Relaxed structures from a DFT study of a regular O atom near the interface of amorphous HfO2 on amorphous In3GaZn2O8

They can include metastable forms and reference structures, such as a clean host or a free molecule. Learned potentials proposed many of the starting structures, and made any amorphous part.

A reaction's end (Ga10HHf40In30O160Zn20, charge +1), relaxed in r2SCAN:
261
Lattice="11 0 0 0 11 0 0 0 26.6804" pbc="T T T"
O 4.353 5.724 0.327
In 1.726 9.244 0.277
O 5.07 10.994 0.518
Ga 0.843 4.068 0.747
O 3.478 8.249 0.725
O 10.512 5.381 0.914
In 9.633 1.821 0.953
Zn 5.053 1.867 1.065
O 0.41 7.77 1.132
O 6.991 5.292 1.428
Zn 6.907 7.388 1.43
O 7.428 9.633 1.478
O 8.858 7.329 1.597
In 9.623 9.381 1.801
O 0.572 2.603 1.919
O 0.707 10.192 1.926
In 1.865 0.941 2.01
O 1.938 5.03 1.999
In 4.849 9.494 1.964
In 3.652 6.487 2.101
Zn 7.217 0.406 2.243
In 8.874 5.25 2.325
O 3.554 2.157 2.396
Ga 0.73 6.44 2.412
O 9.234 0.397 2.485
O 6.397 2.256 2.505
Zn 5.912 4.107 2.454
O 9.123 3.187 2.76
O 5.377 7.596 2.765
O 3.125 10.399 2.962
Zn 3.006 3.778 3.309
O 2.119 7.315 3.305
O 4.58 5.003 3.473
O 5.79 10.696 3.532
O 10.509 5.881 3.673
In 1.552 9.223 3.748
Zn 4.27 0.875 3.792
Zn 7.735 2.391 3.945
O 10.271 9.075 3.902
In 10.954 3.401 3.98
O 7.883 5.614 4.221
O 0.671 1.289 4.262
In 9.95 0.115 4.53
In 5.747 6.562 4.654
In 9.23 7.359 4.661
O 1.832 3.874 4.826
O 8.006 0.667 4.942
O 7.264 8.062 4.912
In 6.631 9.925 5.312
O 3.492 1.401 5.425
O 7.026 3.062 5.647
O 9.758 3.633 5.662
Ga 8.057 4.626 5.822
O 3.84 6.877 5.75
O 1.841 9.169 5.817
In 1.52 1.341 6.218
In 2.576 5.24 6.216
O 6.271 5.437 6.322
O 4.722 9.706 6.329
O 10.673 0.099 6.546
O 9.872 7.984 6.535
Ga 3.373 8.435 6.591
Ga 4.223 0.431 6.814
Zn 5.449 3.549 6.801
In 7.61 1.427 6.944
Zn 0.283 9.227 6.972
O 7.451 10.353 7.19
O 5.537 1.554 7.402
O 8.754 5.363 7.411
O 0.957 5.522 7.443
O 3.781 4.163 7.471
In 10.473 3.999 7.703
O 2.685 0.362 7.79
Ga 9.088 7.11 7.9
O 0.793 2.321 7.96
O 9.002 2.321 8.14
Zn 6.419 6.009 8.105
O 2.93 8.099 8.41
In 10.29 0.603 8.606
O 7.484 7.597 8.713
O 6.333 4.037 8.813
O 0.509 9.763 8.882
Zn 1.336 6.659 8.957
In 7.011 9.772 9.097
O 10.35 7.035 9.244
Zn 5.325 1.297 9.394
In 2.615 9.997 9.415
Zn 1.971 2.113 9.469
In 4.315 4.418 9.506
O 4.832 10.373 9.614
O 7.186 1.048 9.713
O 5.26 6.397 9.681
O 9.067 10.039 9.743
In 7.953 3.298 9.845
O 9.943 4.249 9.838
O 3.907 2.432 9.899
O 2.638 5.582 10.152
Ga 10.512 8.794 10.265
In 3.642 7.386 10.515
O 10.347 1.276 10.566
O 2.228 0.515 10.745
O 1.283 7.832 10.718
Ga 9.779 5.93 10.754
In 6.935 7.11 10.877
O 6.575 9.115 11.107
O 1.511 2.977 11.25
O 7.965 5.353 11.232
In 8.475 0.549 11.295
O 9.15 7.69 11.303
O 3.446 9.107 11.616
Ga 5.066 10.095 11.587
O 8.295 2.652 11.841
In 10.426 3.084 11.787
Zn 0.676 0.416 11.852
In 3.506 1.897 11.947
In 1.993 4.821 12.042
O 4.014 4.026 12.081
O 10.863 9.656 12.056
O 10.827 5.274 12.187
O 5.383 0.857 12.259
O 5.3 6.783 12.417
In 1.424 8.329 12.767
H 6.859 3.455 12.959
Ga 4.931 5.146 13.133
In 9.165 8.735 13.102
O 8.041 10.548 13.053
O 10.763 1.487 13.216
Zn 8.136 5.366 13.169
O 2.26 6.431 13.447
O 2.614 0.954 13.593
O 6.54 4.163 13.57
O 5.233 9.77 13.649
O 1.219 3.876 13.946
O 7.754 7.314 13.897
O 10.719 7.563 13.937
Zn 5.881 7.937 13.922
Hf 6.372 0.356 14.207
O 9.356 4.614 14.408
Hf 0.173 5.648 14.419
Zn 3.415 10.334 14.356
Hf 1.204 2.013 14.705
O 2.305 8.735 14.695
Zn 9.805 0.695 14.782
O 4.452 5.288 14.909
O 5.283 1.973 15.031
O 8.076 0.404 15.406
Hf 3.166 6.963 15.383
O 0.509 10.915 15.394
Zn 8.419 6.788 15.649
O 4.958 7.931 15.646
O 10.476 2.398 15.738
Hf 5.865 3.893 15.753
O 1.609 5.803 15.982
O 5.806 10.757 16.128
O 2.52 2.429 16.211
O 7.55 2.817 16.325
O 7.023 5.454 16.317
O 10.11 5.997 16.273
O 3.127 10.756 16.293
Hf 9.315 3.897 16.409
Hf 1.397 9.734 16.69
Hf 4.358 1.25 16.809
O 7.683 8.004 16.98
Hf 5.818 8.946 17.185
Hf 7.819 0.95 17.328
O 4.78 3.437 17.306
O 2.549 7.841 17.298
O 10.834 8.313 17.396
O 0.132 4.115 17.626
Hf 0.692 6.45 17.729
O 9.505 10.706 17.663
Hf 1.996 3.334 17.909
O 8.645 4.659 18.191
O 5.962 1.286 18.28
O 9.234 2.082 18.292
Hf 7.095 6.016 18.324
Hf 9.063 8.833 18.337
O 5.341 7.386 18.403
O 4.513 9.894 18.519
O 7.235 10.037 18.494
O 1.314 10.678 18.477
O 3.395 1.925 18.647
O 2.216 5.157 18.765
O 0.912 2.13 19.125
Hf 10.499 0.57 19.25
O 6.011 4.824 19.339
Hf 5.27 3.004 19.445
Hf 10.047 3.683 19.45
Hf 3.632 8.143 19.377
O 10.692 5.877 19.519
O 8.352 7.195 19.459
O 1.505 7.704 19.724
O 10.029 9.491 19.999
Hf 5.92 10.696 20.029
Hf 2.527 0.68 20.065
O 6.851 2.433 20.496
O 4.538 1.038 20.704
O 9.845 1.943 20.728
O 8.708 4.517 20.723
Hf 1.542 5.769 20.672
O 3.645 6.582 20.67
O 2.739 9.704 20.72
O 5.108 9.036 20.905
O 0.667 0.181 21.006
O 0.494 3.992 21.046
O 4.32 3.689 21.139
Hf 9.302 6.359 21.142
Hf 0.727 9.075 21.194
O 7.359 10.656 21.369
O 2.323 1.927 21.697
O 0.115 6.983 21.886
Hf 7.505 3.476 22
Hf 0.345 2.138 22.092
O 8.037 7.62 22.084
Hf 4.418 5.489 22.227
O 6.43 5.196 22.39
Hf 4.166 2.142 22.65
O 2.276 5.633 22.553
Hf 3.925 9.129 22.589
Hf 8.223 9.532 22.666
O 1.98 8.56 22.817
O 10.238 9.403 22.794
O 4.211 0.028 23.107
O 8.879 5.371 23.081
O 6.203 2.35 23.248
O 8.903 2.612 23.286
O 4.824 7.364 23.276
O 4.045 4.042 23.622
O 0.62 0.665 23.731
O 0.453 3.243 23.82
Hf 7.274 6.586 23.805
Hf 1.361 6.869 23.84
O 7.291 8.646 24.265
O 8.627 10.92 24.259
Hf 9.739 4.197 24.545
O 3.224 1.826 24.556
Hf 7.529 1.702 24.69
Hf 10.519 10.242 24.696
O 6.141 0.181 24.927
O 10.943 5.902 24.911
O 3.759 9.189 24.851
O 5.768 5.783 24.995
O 2.814 6.296 25.057
O 0.597 8.496 25.244
Hf 4.134 0.108 25.261
Hf 1.189 1.882 25.279
O 8.062 3.502 25.505
O 8.412 6.259 25.498
Hf 3.872 4.298 25.594
Hf 4.498 7.371 25.59
Hf 7.291 9.878 26.079
O 10.854 0.554 26.211
O 10.613 3.112 26.199
O 9.3 9.139 26.222
O 5.311 3.127 26.332
O 2.183 3.498 26.291
Zn 6.77 4.68 26.303
Hf 10.039 7.104 26.358
O 2.393 0.298 26.514
O 6.051 8.277 26.558
O 7.931 0.95 26.654

A reaction's end (Ga10HHf40In30O160Zn20, charge +1), relaxed in HSE06:
261
Lattice="11 0 0 0 11 0 0 0 26.6804" pbc="T T T"
O 4.349 5.77 0.323
In 1.72 9.235 0.277
O 5.045 0.019 0.536
O 3.483 8.28 0.719
Ga 0.834 4.063 0.754
O 10.51 5.383 0.919
In 9.651 1.811 0.957
Zn 5.055 1.884 1.089
O 0.416 7.771 1.121
O 7.022 5.31 1.427
Zn 6.909 7.403 1.428
O 7.442 9.652 1.467
O 8.866 7.351 1.582
In 9.623 9.395 1.8
In 1.895 0.93 1.936
O 0.594 2.578 1.915
O 0.706 10.196 1.92
O 1.939 5.051 1.973
In 4.837 9.514 1.965
In 3.657 6.516 2.095
Zn 7.212 0.408 2.256
In 8.89 5.266 2.338
O 3.548 2.153 2.412
Zn 5.928 4.128 2.435
Ga 0.733 6.448 2.406
O 9.235 0.407 2.489
O 6.426 2.277 2.505
O 9.161 3.208 2.777
O 5.371 7.622 2.763
O 3.104 10.401 2.951
Zn 3.006 3.806 3.275
O 2.122 7.341 3.274
O 4.591 5.029 3.444
O 5.769 10.703 3.539
O 10.496 5.945 3.663
In 1.543 9.229 3.739
Zn 4.223 0.863 3.813
Zn 7.755 2.403 3.949
O 10.263 9.096 3.902
In 10.965 3.378 4.005
O 7.892 5.628 4.228
O 0.623 1.312 4.332
In 9.934 0.114 4.54
In 5.739 6.569 4.651
In 9.22 7.382 4.659
O 1.828 3.953 4.774
O 7.998 0.659 4.944
O 7.252 8.073 4.896
In 6.609 9.922 5.309
O 3.443 1.37 5.451
O 7.049 3.066 5.658
O 9.772 3.666 5.671
O 3.823 6.874 5.749
Ga 8.066 4.636 5.822
O 1.829 9.166 5.805
In 2.566 5.235 6.218
In 1.49 1.261 6.259
O 6.274 5.447 6.308
O 4.703 9.707 6.315
O 9.865 7.951 6.536
O 10.643 0.061 6.567
Ga 3.36 8.434 6.588
Ga 4.215 0.424 6.827
Zn 5.464 3.557 6.803
In 7.598 1.418 6.937
Zn 0.272 9.202 6.978
O 7.404 10.356 7.188
O 5.53 1.555 7.391
O 8.741 5.347 7.427
O 3.796 4.186 7.46
O 0.967 5.482 7.467
In 10.469 3.977 7.706
O 2.686 0.333 7.811
Ga 9.088 7.088 7.909
O 0.78 2.291 7.965
O 8.995 2.288 8.132
Zn 6.43 5.994 8.103
O 2.927 8.099 8.409
In 10.274 0.579 8.618
O 7.486 7.59 8.712
O 6.334 4.026 8.825
O 0.507 9.749 8.894
Zn 1.335 6.634 8.974
In 7.017 9.767 9.097
O 10.348 7.016 9.25
Zn 5.322 1.294 9.39
In 2.616 9.982 9.433
Zn 1.965 2.098 9.481
In 4.311 4.413 9.485
O 4.842 10.373 9.605
O 7.185 1.041 9.723
O 5.256 6.381 9.677
O 9.063 10.033 9.741
In 7.956 3.276 9.83
O 9.924 4.234 9.829
O 3.908 2.442 9.906
O 2.654 5.57 10.174
Ga 10.514 8.781 10.27
In 3.647 7.369 10.504
O 10.339 1.256 10.569
O 1.281 7.817 10.725
O 2.235 0.505 10.753
Ga 9.772 5.916 10.756
In 6.925 7.096 10.866
O 6.566 9.092 11.088
O 1.497 2.97 11.247
O 7.965 5.363 11.236
In 8.471 0.547 11.293
O 9.155 7.685 11.295
O 3.461 9.088 11.577
Ga 5.07 10.086 11.571
O 8.303 2.647 11.818
In 10.423 3.069 11.774
Zn 0.673 0.406 11.856
In 3.51 1.888 11.945
In 1.991 4.798 12.05
O 3.991 4.001 12.121
O 10.868 9.639 12.058
O 10.825 5.25 12.176
O 5.374 0.841 12.254
O 5.304 6.758 12.416
In 1.402 8.296 12.766
H 6.854 3.456 12.962
O 8.044 10.537 13.039
Ga 4.92 5.132 13.142
In 9.16 8.723 13.082
O 10.769 1.492 13.217
Zn 8.127 5.374 13.174
O 2.249 6.416 13.444
O 2.621 0.962 13.589
O 6.536 4.158 13.57
O 5.234 9.767 13.643
O 1.219 3.874 13.947
O 7.758 7.322 13.899
O 10.703 7.547 13.921
Zn 5.876 7.928 13.913
Hf 6.373 0.347 14.204
O 9.35 4.623 14.415
Hf 0.172 5.637 14.413
Zn 3.408 10.33 14.354
Hf 1.21 2.01 14.701
O 2.299 8.727 14.669
Zn 9.813 0.708 14.798
O 4.459 5.288 14.918
O 5.295 1.964 15.034
O 8.075 0.409 15.397
Hf 3.158 6.964 15.379
O 0.521 10.925 15.405
O 4.951 7.929 15.643
O 10.486 2.41 15.737
Zn 8.421 6.788 15.651
Hf 5.873 3.887 15.755
O 1.606 5.801 15.975
O 5.813 10.755 16.13
O 2.521 2.422 16.216
O 7.556 2.815 16.329
O 7.03 5.445 16.325
O 10.118 5.995 16.271
O 3.135 10.749 16.294
Hf 9.318 3.899 16.413
Hf 1.405 9.736 16.698
Hf 4.361 1.252 16.81
O 7.681 7.995 16.993
Hf 5.815 8.94 17.182
Hf 7.817 0.948 17.323
O 4.792 3.415 17.3
O 2.529 7.842 17.275
O 10.829 8.315 17.403
O 0.13 4.115 17.632
Hf 0.692 6.449 17.718
O 9.493 10.707 17.671
Hf 1.989 3.33 17.907
O 8.653 4.664 18.192
O 5.964 1.278 18.289
O 9.238 2.08 18.289
Hf 7.101 6.013 18.327
Hf 9.061 8.834 18.345
O 5.343 7.386 18.404
O 4.517 9.883 18.52
O 7.229 10.031 18.49
O 1.312 10.684 18.478
O 3.398 1.934 18.65
O 2.209 5.155 18.757
O 0.917 2.13 19.128
Hf 10.5 0.574 19.249
O 6.01 4.815 19.32
Hf 3.653 8.141 19.404
Hf 5.274 2.998 19.452
Hf 10.048 3.684 19.451
O 10.701 5.884 19.521
O 8.357 7.195 19.465
O 1.527 7.707 19.733
O 10.036 9.499 19.998
Hf 5.911 10.688 20.02
Hf 2.524 0.69 20.066
O 6.849 2.44 20.508
O 4.536 1.034 20.701
O 9.855 1.947 20.724
O 8.708 4.519 20.722
Hf 1.547 5.774 20.666
O 3.649 6.563 20.671
O 2.737 9.716 20.728
O 5.089 9.024 20.9
O 0.67 0.19 21.001
O 0.495 3.997 21.041
Hf 9.312 6.355 21.138
O 4.34 3.688 21.156
Hf 0.733 9.081 21.191
O 7.344 10.628 21.362
O 2.329 1.932 21.7
O 0.125 6.988 21.882
Hf 7.501 3.49 22.006
Hf 0.351 2.147 22.086
O 8.057 7.616 22.09
Hf 4.414 5.491 22.245
O 6.43 5.21 22.397
O 2.276 5.636 22.552
Hf 3.921 9.141 22.597
Hf 4.172 2.145 22.656
Hf 8.231 9.53 22.662
O 1.982 8.565 22.815
O 10.245 9.408 22.792
O 4.229 0.036 23.115
O 8.879 5.366 23.072
O 6.209 2.354 23.257
O 8.899 2.623 23.287
O 4.815 7.376 23.272
O 4.049 4.041 23.639
O 0.617 0.677 23.723
O 0.439 3.247 23.82
Hf 7.285 6.587 23.802
Hf 1.363 6.874 23.834
O 7.307 8.645 24.261
O 8.633 10.914 24.251
O 3.22 1.818 24.56
Hf 9.729 4.213 24.554
Hf 7.547 1.702 24.683
Hf 10.53 10.248 24.689
O 3.765 9.202 24.841
O 10.95 5.912 24.912
O 6.15 0.191 24.95
O 5.774 5.808 24.997
O 2.825 6.31 25.047
O 0.608 8.508 25.242
Hf 4.141 0.114 25.267
Hf 1.183 1.899 25.264
O 8.05 3.506 25.491
O 8.434 6.242 25.482
Hf 3.854 4.336 25.605
Hf 4.508 7.394 25.587
Hf 7.317 9.885 26.072
O 10.863 0.566 26.196
O 10.603 3.117 26.207
O 9.319 9.146 26.218
O 2.171 3.509 26.283
Zn 6.768 4.689 26.303
O 5.278 3.188 26.393
Hf 10.041 7.108 26.365
O 2.388 0.285 26.511
O 7.963 0.957 26.64
O 6.059 8.302 26.551

A reaction's end (Ga10HHf40In30O160Zn20, charge +1), relaxed in HSE06:
261
Lattice="11 0 0 0 11 0 0 0 26.6804" pbc="T T T"
O 4.354 5.779 0.322
In 1.721 9.24 0.269
O 5.048 0.026 0.531
O 3.484 8.287 0.717
Ga 0.839 4.069 0.752
In 9.654 1.817 0.949
O 10.516 5.39 0.919
Zn 5.056 1.887 1.092
O 0.417 7.779 1.118
O 7.033 5.316 1.426
Zn 6.912 7.406 1.424
O 7.441 9.659 1.467
O 8.868 7.356 1.581
In 9.624 9.398 1.793
In 1.905 0.934 1.926
O 0.605 2.583 1.917
O 0.708 10.204 1.915
O 1.946 5.06 1.968
In 4.843 9.52 1.957
In 3.662 6.526 2.093
Zn 7.215 0.416 2.252
In 8.9 5.269 2.341
O 3.556 2.153 2.426
Zn 5.93 4.133 2.421
Ga 0.737 6.455 2.402
O 9.24 0.411 2.481
O 6.438 2.284 2.496
O 9.175 3.21 2.774
O 5.377 7.63 2.764
O 3.108 10.406 2.944
Zn 3.015 3.818 3.265
O 2.125 7.349 3.273
O 4.602 5.036 3.439
O 5.765 10.711 3.537
O 10.502 5.958 3.66
In 1.542 9.238 3.726
Zn 4.21 0.858 3.833
Zn 7.762 2.416 3.938
O 10.262 9.098 3.899
In 10.989 3.364 4
O 7.904 5.628 4.234
O 0.638 1.299 4.337
In 9.938 0.116 4.526
In 5.746 6.568 4.649
In 9.224 7.385 4.656
O 1.843 3.968 4.766
O 7.999 0.658 4.925
O 7.258 8.074 4.9
In 6.603 9.922 5.295
O 3.449 1.329 5.49
O 7.059 3.072 5.653
O 9.795 3.669 5.659
O 3.822 6.877 5.737
Ga 8.087 4.634 5.825
O 1.83 9.214 5.794
In 2.58 5.232 6.222
In 1.501 1.174 6.269
O 6.295 5.456 6.311
O 4.717 9.692 6.337
O 9.887 7.909 6.545
O 10.631 0.038 6.561
Ga 3.347 8.436 6.579
Zn 5.482 3.561 6.822
Ga 4.233 0.403 6.879
In 7.614 1.411 6.904
Zn 0.271 9.186 6.978
O 7.41 10.355 7.178
O 5.555 1.554 7.396
O 3.813 4.198 7.477
O 8.769 5.297 7.453
O 0.996 5.462 7.498
In 10.513 3.954 7.691
O 2.707 0.301 7.874
Ga 9.133 7.033 7.922
O 0.793 2.247 7.964
O 9.026 2.28 8.079
Zn 6.4 6.005 8.103
O 2.888 8.084 8.373
In 10.281 0.582 8.616
O 7.519 7.548 8.712
O 6.331 4.048 8.823
O 0.48 9.75 8.896
Zn 1.413 6.672 8.974
In 6.996 9.665 9.042
O 10.388 6.98 9.274
Zn 5.376 1.299 9.397
Zn 2.038 2.027 9.433
In 4.309 4.416 9.509
In 2.612 9.889 9.485
O 4.952 10.373 9.574
O 5.264 6.397 9.696
O 9.027 10.018 9.702
O 7.242 1.206 9.779
In 7.981 3.273 9.756
O 3.941 2.427 9.901
O 9.918 4.184 9.858
O 2.665 5.596 10.214
Ga 10.509 8.766 10.266
O 10.266 1.275 10.585
O 2.229 0.476 10.744
In 3.717 7.294 10.743
O 1.31 7.905 10.747
Ga 9.772 5.889 10.776
In 6.946 7.06 10.884
O 6.617 9.07 11.099
O 1.549 2.961 11.209
In 8.459 0.435 11.261
O 7.974 5.322 11.262
O 9.153 7.666 11.286
O 3.516 9.139 11.528
Ga 5.131 10.098 11.557
Zn 0.668 0.402 11.845
In 10.516 3.073 11.772
In 3.528 1.886 11.939
O 8.333 2.638 11.878
O 4.008 4.005 12.111
In 2.024 4.777 12.084
O 10.796 9.659 12.05
O 5.405 0.847 12.235
O 10.852 5.237 12.165
O 5.235 6.748 12.413
H 7.677 3.029 12.48
In 1.323 8.311 12.799
O 8.037 10.546 13.046
In 9.104 8.705 13.079
O 10.775 1.499 13.202
Ga 4.983 5.073 13.184
Zn 8.012 5.307 13.241
O 2.215 6.438 13.428
O 2.622 0.964 13.574
O 5.236 9.778 13.636
O 6.508 4.175 13.677
O 1.211 3.861 13.935
O 7.711 7.316 13.892
O 10.65 7.542 13.921
Zn 5.839 7.93 13.919
Hf 6.357 0.369 14.221
Zn 3.407 10.331 14.347
O 9.357 4.596 14.402
Hf 0.148 5.627 14.405
O 2.28 8.741 14.648
Hf 1.214 1.992 14.711
Zn 9.808 0.712 14.792
O 4.382 5.306 14.936
O 5.267 1.954 15.037
O 8.068 0.424 15.39
Hf 3.139 6.955 15.368
O 0.517 10.926 15.387
Zn 8.398 6.795 15.649
O 4.923 7.949 15.643
O 10.485 2.406 15.731
Hf 5.896 3.91 15.706
O 1.574 5.808 15.961
O 5.812 10.761 16.137
O 2.507 2.428 16.218
O 7.553 2.821 16.333
O 7.018 5.467 16.344
O 10.093 5.994 16.26
O 3.126 10.761 16.285
Hf 9.316 3.896 16.416
Hf 1.406 9.742 16.697
Hf 4.361 1.273 16.81
O 7.673 8.015 16.984
Hf 5.804 8.946 17.18
Hf 7.811 0.957 17.323
O 4.784 3.409 17.288
O 2.505 7.849 17.263
O 10.816 8.321 17.396
O 0.128 4.123 17.628
Hf 0.676 6.457 17.71
O 9.487 10.717 17.665
Hf 1.994 3.343 17.907
O 8.648 4.668 18.194
O 5.96 1.281 18.292
O 9.238 2.09 18.282
Hf 7.092 6.018 18.334
Hf 9.051 8.844 18.342
O 5.336 7.394 18.406
O 4.508 9.889 18.52
O 7.223 10.038 18.493
O 1.307 10.692 18.473
O 3.389 1.944 18.656
O 2.201 5.174 18.75
O 0.913 2.141 19.125
Hf 10.497 0.584 19.243
O 6.001 4.826 19.333
Hf 5.265 3.008 19.433
Hf 10.046 3.693 19.448
Hf 3.649 8.15 19.406
O 10.696 5.893 19.519
O 8.354 7.205 19.462
O 1.523 7.72 19.733
O 10.032 9.51 19.994
Hf 5.905 10.697 20.018
Hf 2.519 0.698 20.067
O 6.842 2.445 20.498
O 4.529 1.04 20.701
O 9.848 1.956 20.719
O 8.707 4.527 20.723
Hf 1.543 5.785 20.662
O 3.644 6.57 20.671
O 2.731 9.725 20.73
O 5.083 9.03 20.898
O 0.663 0.2 20.998
O 0.492 4.006 21.039
Hf 9.309 6.364 21.136
O 4.335 3.694 21.151
Hf 0.728 9.09 21.189
O 7.335 10.636 21.366
O 2.323 1.939 21.701
O 0.122 6.995 21.88
Hf 7.494 3.491 21.994
Hf 0.345 2.156 22.081
O 8.05 7.624 22.087
Hf 4.413 5.493 22.238
O 6.429 5.215 22.395
O 2.274 5.641 22.549
Hf 4.17 2.152 22.649
Hf 3.918 9.146 22.596
Hf 8.226 9.536 22.66
O 1.979 8.571 22.815
O 10.241 9.415 22.789
O 4.227 0.042 23.112
O 8.882 5.379 23.073
O 6.207 2.359 23.254
O 8.897 2.631 23.28
O 4.813 7.381 23.272
O 4.05 4.047 23.637
O 0.614 0.683 23.719
O 0.436 3.253 23.818
Hf 7.285 6.592 23.799
Hf 1.363 6.879 23.83
O 8.632 10.921 24.248
O 7.306 8.65 24.262
Hf 9.727 4.221 24.549
O 3.22 1.824 24.557
Hf 7.547 1.709 24.677
Hf 10.529 10.255 24.685
O 3.763 9.209 24.84
O 6.151 0.197 24.945
O 10.951 5.917 24.911
O 5.774 5.813 24.996
O 2.825 6.316 25.048
O 0.606 8.514 25.239
Hf 4.142 0.121 25.262
Hf 1.184 1.907 25.258
O 8.052 3.51 25.49
O 8.433 6.246 25.483
Hf 3.858 4.344 25.603
Hf 4.508 7.4 25.583
Hf 7.316 9.892 26.07
O 10.865 0.573 26.192
O 10.606 3.125 26.207
O 9.318 9.152 26.216
O 2.175 3.513 26.281
Zn 6.774 4.698 26.301
O 5.278 3.197 26.4
Hf 10.042 7.112 26.363
O 2.391 0.291 26.508
O 7.963 0.962 26.636
O 6.058 8.31 26.552
